Relaxed point defects in GaAl3Sb4 (Pmn21)

Each is one defect in a periodic cell, named by the atoms that it adds and removes. Nearby atoms may have rearranged, and its site needn't be the most stable one. Unless it was free, the lattice is the bulk crystal's, which may come from another functional.

One interstitial Al atom (Al19Ga6Sb24, charge +3), relaxed in r2SCAN+rVV10:
49
Lattice="0 7.4993 -7.1434 8.6609 0 -7.1434 -8.6609 -7.4993 -7.1434" pbc="T T T"
Sb -0.007 1.283 -18.798
Al -0.027 -1.211 -17.865
Al 2.202 2.351 -17.873
Sb -4.349 -1.295 -15.207
Sb -0.045 -1.228 -15.197
Sb 2.157 2.518 -15.221
Al 2.027 -2.648 -14.399
Al 4.405 1.394 -14.403
Ga -0.008 -6.293 -14.3
Al -2.199 -2.507 -14.282
Al -4.287 1.192 -14.31
Ga 0.023 1.255 -14.281
Al 6.503 5 -14.278
Al 3.215 -0.61 -12.936
Sb -4.295 -6.261 -11.608
Sb -6.563 -2.503 -11.634
Sb -2.204 -2.494 -11.601
Sb 2.063 -2.524 -11.559
Sb -4.269 1.26 -11.647
Sb 0.034 1.287 -11.639
Sb 4.364 1.342 -11.571
Sb 2.167 5.025 -11.623
Sb 6.462 5.039 -11.621
Ga -4.412 -1.241 -10.89
Al -6.449 -5.002 -10.735
Al -2.158 -4.996 -10.699
Al -0.103 -1.175 -10.68
Al -2.133 2.504 -10.71
Al 2.138 2.558 -10.671
Al 6.677 2.573 -10.692
Ga 4.312 6.257 -10.703
Ga 4.411 -1.307 -10.548
Sb -6.477 -5.128 -8.071
Sb -4.336 -1.316 -8.127
Sb -2.033 2.505 -8.059
Sb -0.014 6.238 -8.05
Sb -2.137 -5.017 -8.042
Sb 4.304 -1.255 -7.953
Sb -0.04 -1.236 -8.035
Sb 2.186 2.484 -8.028
Sb 6.532 2.485 -8.048
Al 2.136 4.994 -7.158
Al -2.158 -2.531 -7.107
Al 2.104 -2.489 -7.134
Ga 0.065 1.228 -7.123
Al 4.352 1.277 -7.124
Sb -2.16 -2.492 -4.456
Sb 0.062 1.237 -4.495
Al 0.011 -1.236 -3.552

One interstitial Ga atom (Al36Ga13Sb48, charge +1), relaxed in r2SCAN+rVV10:
97
Lattice="8.6609 7.4993 -7.1434 -8.6609 7.4993 -7.1434 0 14.9987 7.1434" pbc="T T T"
Sb -2.179 12.518 -11.61
Sb 2.168 12.511 -11.615
Sb -0.01 16.264 -11.62
Al -0.004 13.765 -10.713
Al -0.008 21.264 -10.733
Sb -4.337 13.739 -8.056
Sb 4.326 13.678 -8.092
Sb -0.064 21.3 -8.066
Sb -6.515 10.004 -8.032
Sb -2.167 10 -8.034
Sb 2.134 9.979 -8.036
Sb 6.51 9.977 -8.039
Sb -0.007 13.756 -8.042
Sb -2.175 17.494 -8.043
Sb 2.123 17.48 -8.03
Al 2.147 12.482 -7.151
Al 6.504 12.479 -7.152
Al 4.32 16.153 -7.176
Al 2.078 20.043 -7.181
Al -4.341 8.748 -7.139
Ga -0.023 8.75 -7.129
Al 4.323 8.751 -7.143
Al -6.501 12.507 -7.135
Al -2.173 12.503 -7.138
Al -4.341 16.23 -7.138
Ga -0.042 16.233 -7.13
Al -2.181 19.993 -7.14
Ga -0.016 23.773 -7.137
Ga 4.33 18.753 -5.979
Sb -2.167 5.015 -4.475
Sb 2.178 5.014 -4.465
Sb -4.331 8.736 -4.467
Sb 4.331 8.738 -4.475
Sb 0.004 8.766 -4.475
Sb -6.492 12.506 -4.462
Sb -2.17 12.511 -4.467
Sb 2.169 12.497 -4.487
Sb 6.493 12.498 -4.489
Sb -4.331 16.246 -4.467
Sb 4.331 16.194 -4.455
Sb -0.016 16.26 -4.486
Sb -2.195 20.007 -4.473
Sb 2.129 20.036 -4.46
Sb -4.329 23.749 -4.466
Sb -0.006 23.78 -4.491
Sb 4.332 23.763 -4.465
Ga -4.33 6.245 -3.594
Al 0.005 6.266 -3.57
Ga 4.33 6.26 -3.562
Al -6.492 10.002 -3.576
Al -2.173 10.007 -3.581
Al 2.176 10 -3.568
Al 6.483 10.002 -3.568
Ga -4.331 13.754 -3.589
Al 0.008 13.762 -3.587
Al -6.488 17.506 -3.566
Al -2.175 17.508 -3.565
Al 2.142 17.494 -3.56
Al 6.518 17.498 -3.557
Ga -4.33 21.271 -3.554
Al -2.172 25.016 -3.562
Al 2.16 25.012 -3.562
Ga 4.332 13.682 -3.544
Al -0.068 21.302 -3.547
Ga 4.332 21.291 -3.549
Sb -0.006 6.259 -0.899
Sb -2.145 9.98 -0.891
Sb 2.155 9.998 -0.9
Sb 4.325 13.746 -0.9
Sb -4.337 13.761 -0.921
Sb 0.049 13.799 -0.921
Sb -6.516 17.493 -0.899
Sb -2.161 17.491 -0.898
Sb 2.159 17.511 -0.894
Sb 6.489 17.509 -0.892
Sb -4.336 21.248 -0.905
Sb 4.325 21.247 -0.9
Sb -0.015 21.258 -0.885
Ga 0.001 1.25 0.015
Ga 0.018 8.737 0.011
Al -2.094 12.544 -0.038
Al 2.17 12.497 0.005
Al 4.324 16.247 0.01
Al -4.339 16.264 0.013
Ga 0.002 16.275 0.002
Al -6.494 19.997 0.005
Al -2.177 19.996 0.003
Al 2.157 20.011 0.011
Al 6.495 20.011 0.01
Sb 0.006 16.284 2.65
Sb 0.011 8.764 2.655
Sb -2.129 12.539 2.682
Sb 2.194 12.505 2.673
Al 0.069 13.806 3.595
Al -2.159 17.516 3.58
Al 2.174 17.514 3.583
Sb 0.005 13.76 6.258

Sb in place of one Al atom (Al35Ga12Sb49, charge +2), relaxed in r2SCAN+rVV10:
96
Lattice="8.6609 7.4993 -7.1434 -8.6609 7.4993 -7.1434 0 14.9987 7.1434" pbc="T T T"
Sb -2.16 12.497 -11.616
Sb 2.183 12.503 -11.607
Sb -0.007 16.249 -11.609
Al 0.011 13.746 -10.708
Al -0.063 21.304 -10.695
Sb -6.51 9.821 -8.078
Sb 6.497 9.99 -8.053
Sb 4.332 13.747 -8.054
Sb -4.204 13.822 -8.103
Sb -2.131 9.988 -8.049
Sb 2.162 10.002 -8.042
Sb 0.008 13.772 -8.04
Sb -2.143 17.482 -8.031
Sb 2.158 17.49 -8.024
Sb 0.003 21.258 -8.029
Al -4.251 8.707 -7.109
Ga 0.027 8.741 -7.142
Al 4.323 8.738 -7.147
Sb -6.496 12.484 -7.122
Al -2.104 12.459 -7.105
Al 2.167 12.496 -7.133
Al 6.451 12.459 -7.103
Ga 0.007 16.243 -7.113
Al 4.336 16.235 -7.124
Al -4.345 16.313 -7.1
Al -2.167 19.996 -7.135
Al 2.167 19.999 -7.126
Ga -0.002 23.751 -7.128
Sb -2.175 5.002 -4.47
Sb 2.183 5.005 -4.47
Sb -4.306 8.726 -4.455
Sb 0.011 8.773 -4.489
Sb 4.337 8.755 -4.475
Sb -2.147 12.496 -4.452
Sb 2.187 12.511 -4.468
Sb 6.473 12.5 -4.451
Sb 4.336 16.238 -4.461
Sb 0.013 16.261 -4.47
Sb -2.163 20.007 -4.469
Sb 2.188 20.008 -4.461
Sb -4.313 23.723 -4.471
Sb 4.333 23.732 -4.463
Sb 0.01 23.754 -4.479
Sb -4.323 16.266 -4.449
Sb -6.466 12.515 -4.277
Ga -4.327 6.238 -3.56
Al 0.007 6.265 -3.637
Ga 4.341 6.259 -3.646
Al -2.152 9.996 -3.553
Al 2.175 10.013 -3.576
Al 6.495 10 -3.552
Al 0.025 13.768 -3.561
Ga 4.322 13.765 -3.552
Al -2.144 17.514 -3.558
Al 2.178 17.506 -3.559
Al 6.485 17.515 -3.56
Ga -4.319 21.243 -3.57
Al 0.01 21.258 -3.567
Ga 4.338 21.255 -3.556
Al -2.158 24.993 -3.577
Al 2.174 24.997 -3.566
Al -6.482 9.924 -3.548
Ga -4.238 13.806 -3.538
Al -6.485 17.52 -3.54
Sb -0.119 6.356 -0.932
Sb -2.155 9.988 -0.889
Sb 2.162 10.025 -0.908
Sb -4.323 13.738 -0.892
Sb 4.337 13.742 -0.907
Sb 0.003 13.765 -0.896
Sb -6.505 17.488 -0.88
Sb -2.154 17.492 -0.892
Sb 2.159 17.485 -0.888
Sb 6.509 17.489 -0.894
Sb -4.334 21.229 -0.918
Sb 4.335 21.241 -0.903
Sb 0.002 21.261 -0.894
Ga -0.078 1.206 0.044
Al -2.145 12.499 0.013
Al 2.168 12.524 0.012
Al -4.324 16.246 0.012
Ga 0.001 16.247 -0.001
Al 4.337 16.239 0
Al -6.493 19.99 0.014
Al -2.156 19.997 0.001
Al 2.167 19.993 -0.015
Al 6.497 19.993 -0.001
Ga 0.028 8.834 0.054
Sb 0.009 8.787 2.684
Sb -2.174 12.51 2.677
Sb 2.187 12.508 2.676
Sb -0.004 16.25 2.653
Al 2.175 17.491 3.503
Al 0.007 13.754 3.564
Al -2.165 17.496 3.562
Sb 0.009 13.746 6.237

Sb in place of one Ga atom (Al36Ga11Sb49, charge +2), relaxed in r2SCAN+rVV10:
96
Lattice="8.6609 7.4993 -7.1434 -8.6609 7.4993 -7.1434 0 14.9987 7.1434" pbc="T T T"
Sb -2.186 12.498 -11.597
Sb 2.2 12.497 -11.599
Sb 0.009 16.261 -11.43
Al 0.008 13.678 -10.686
Al 0.007 21.275 -10.689
Sb -6.365 10.081 -8.089
Sb 6.372 10.085 -8.092
Sb -2.138 9.998 -8.041
Sb 2.145 9.999 -8.041
Sb -4.318 13.732 -8.048
Sb 4.327 13.734 -8.047
Sb 0.004 13.758 -8.02
Sb -2.151 17.487 -8.024
Sb 2.157 17.488 -8.023
Sb 0.003 21.255 -8.028
Al -4.261 8.699 -7.111
Ga 0.004 8.731 -7.129
Al 4.272 8.702 -7.112
Al -2.157 12.491 -7.121
Al 2.167 12.492 -7.122
Al -6.509 12.578 -7.097
Al 6.519 12.58 -7.096
Al -4.335 16.238 -7.134
Ga 0.003 16.245 -7.116
Al 4.344 16.24 -7.135
Al -2.163 20.002 -7.136
Al 2.17 20.002 -7.137
Ga 0.002 23.732 -7.127
Sb -2.168 5.024 -4.476
Sb 2.18 5.023 -4.477
Sb -4.307 8.728 -4.457
Sb 4.322 8.727 -4.457
Sb 0.008 8.761 -4.483
Sb -2.169 12.508 -4.459
Sb 2.184 12.507 -4.46
Sb -4.32 16.239 -4.468
Sb 4.334 16.239 -4.469
Sb 0.008 16.257 -4.471
Sb -2.162 19.998 -4.471
Sb 2.178 19.999 -4.472
Sb -4.313 23.724 -4.476
Sb 4.327 23.721 -4.474
Sb 0.008 23.755 -4.481
Sb -6.477 12.535 -4.448
Sb 6.491 12.533 -4.446
Al 0.007 6.27 -3.575
Ga 4.328 6.25 -3.55
Al -2.147 10.009 -3.561
Al 2.163 10.009 -3.562
Ga -4.308 13.768 -3.555
Al 0.008 13.76 -3.565
Ga 4.321 13.768 -3.555
Al -6.483 17.494 -3.575
Al -2.161 17.5 -3.565
Al 2.176 17.501 -3.565
Al 6.499 17.492 -3.576
Ga -4.314 21.242 -3.581
Ga 4.33 21.24 -3.578
Al 0.008 21.255 -3.575
Al -2.157 24.985 -3.566
Al 2.173 24.985 -3.566
Ga -4.316 6.251 -3.549
Al 6.427 10.049 -3.545
Al -6.41 10.051 -3.544
Sb 0.005 6.292 -0.906
Sb -2.152 9.994 -0.895
Sb 2.162 9.994 -0.897
Sb -4.329 13.738 -0.91
Sb 0.004 13.749 -0.894
Sb 4.335 13.737 -0.91
Sb -6.511 17.473 -0.905
Sb -2.155 17.491 -0.894
Sb 2.161 17.491 -0.893
Sb 6.516 17.475 -0.905
Sb -4.316 21.233 -0.927
Sb 4.325 21.234 -0.924
Sb 0.004 21.261 -0.907
Sb 0.002 1.237 0.017
Ga 0.006 8.773 0.015
Al -2.163 12.497 -0.004
Al 2.171 12.497 -0.003
Al -4.324 16.233 -0.003
Ga 0.003 16.239 -0.027
Al 4.331 16.233 -0.004
Al -6.419 19.953 0.035
Al -2.146 19.994 -0.004
Al 2.155 19.994 -0.004
Al 6.43 19.955 0.036
Sb 0.007 16.254 2.646
Sb 0.009 8.759 2.662
Sb -2.183 12.493 2.666
Sb 2.198 12.495 2.667
Al 0.007 13.746 3.489
Al -2.166 17.503 3.493
Al 2.18 17.503 3.494
Sb 0.005 13.58 6.194

Ga in place of one Sb atom (Al36Ga13Sb47, charge -2), relaxed in r2SCAN+rVV10:
96
Lattice="8.6609 7.4993 -7.1434 -8.6609 7.4993 -7.1434 0 14.9987 7.1434" pbc="T T T"
Sb -2.139 12.525 -11.59
Sb 2.145 12.525 -11.591
Ga 0.006 16.272 -11.569
Al 0.005 13.968 -10.772
Al 0.004 21.22 -10.733
Sb -4.331 13.744 -8.05
Sb 0.002 13.759 -8.069
Sb -2.157 17.492 -8.07
Sb 2.156 17.492 -8.071
Sb -6.545 9.968 -8.022
Sb -2.159 10 -8.031
Sb 2.162 9.999 -8.031
Sb 6.548 9.968 -8.023
Sb 4.333 13.743 -8.049
Sb 0.001 21.255 -8.045
Ga 0 16.245 -7.159
Al -4.347 8.763 -7.124
Ga 0.002 8.76 -7.13
Al 4.352 8.762 -7.125
Al -6.483 12.474 -7.125
Al -2.146 12.516 -7.138
Al 2.15 12.514 -7.138
Al 6.487 12.472 -7.123
Al -4.311 16.249 -7.141
Al 4.311 16.248 -7.141
Al -2.16 19.975 -7.142
Al 2.162 19.975 -7.142
Ga -0.002 23.741 -7.131
Sb -2.177 5.009 -4.457
Sb 2.183 5.009 -4.456
Sb -4.35 8.764 -4.452
Sb 0.005 8.76 -4.47
Sb 4.358 8.764 -4.453
Sb -6.467 12.462 -4.451
Sb -2.176 12.51 -4.46
Sb 2.186 12.508 -4.461
Sb -4.322 16.246 -4.465
Sb 4.33 16.245 -4.465
Sb 0.005 16.258 -4.49
Sb -2.17 20.012 -4.464
Sb 2.181 20.013 -4.465
Sb -4.328 23.732 -4.457
Sb 4.335 23.732 -4.457
Sb 0.005 23.771 -4.471
Sb 6.477 12.459 -4.448
Ga -4.346 6.27 -3.573
Al 0.003 6.257 -3.554
Ga 4.352 6.27 -3.575
Al -6.65 9.901 -3.631
Al 6.66 9.897 -3.63
Al -2.176 9.995 -3.573
Al 2.185 9.994 -3.571
Ga -4.347 13.754 -3.569
Al 0.006 13.761 -3.571
Ga 4.356 13.753 -3.569
Al -6.492 17.497 -3.561
Al -2.156 17.504 -3.564
Al 2.165 17.506 -3.564
Al 6.5 17.496 -3.561
Al 0.005 21.27 -3.565
Al -2.172 25.025 -3.565
Al 2.181 25.025 -3.565
Ga -4.33 21.251 -3.544
Ga 4.341 21.251 -3.544
Sb 0.001 6.244 -0.879
Sb -2.157 9.988 -0.895
Sb 2.153 9.986 -0.893
Sb -4.332 13.74 -0.906
Sb 4.334 13.74 -0.906
Sb 0.002 13.762 -0.893
Sb -6.507 17.5 -0.887
Sb -2.155 17.494 -0.888
Sb 2.156 17.493 -0.888
Sb 6.506 17.502 -0.887
Sb -4.338 21.247 -0.888
Sb 4.34 21.246 -0.888
Sb 0.002 21.265 -0.89
Ga -0.003 8.736 0.012
Al -2.164 12.494 0.007
Al 2.167 12.493 0.007
Al -4.334 16.238 0.013
Ga 0 16.247 0.032
Al 4.336 16.238 0.014
Al -6.524 20.013 0.025
Al -2.166 20.004 0.016
Al 2.17 20.003 0.017
Al 6.528 20.014 0.026
Ga 0.002 1.255 0.301
Sb 0.004 8.74 2.671
Sb -2.164 12.502 2.679
Sb 2.175 12.504 2.68
Sb 0.004 16.26 2.681
Al 0.005 13.758 3.61
Al -2.169 17.507 3.609
Al 2.177 17.507 3.609
Sb 0.002 13.817 6.265
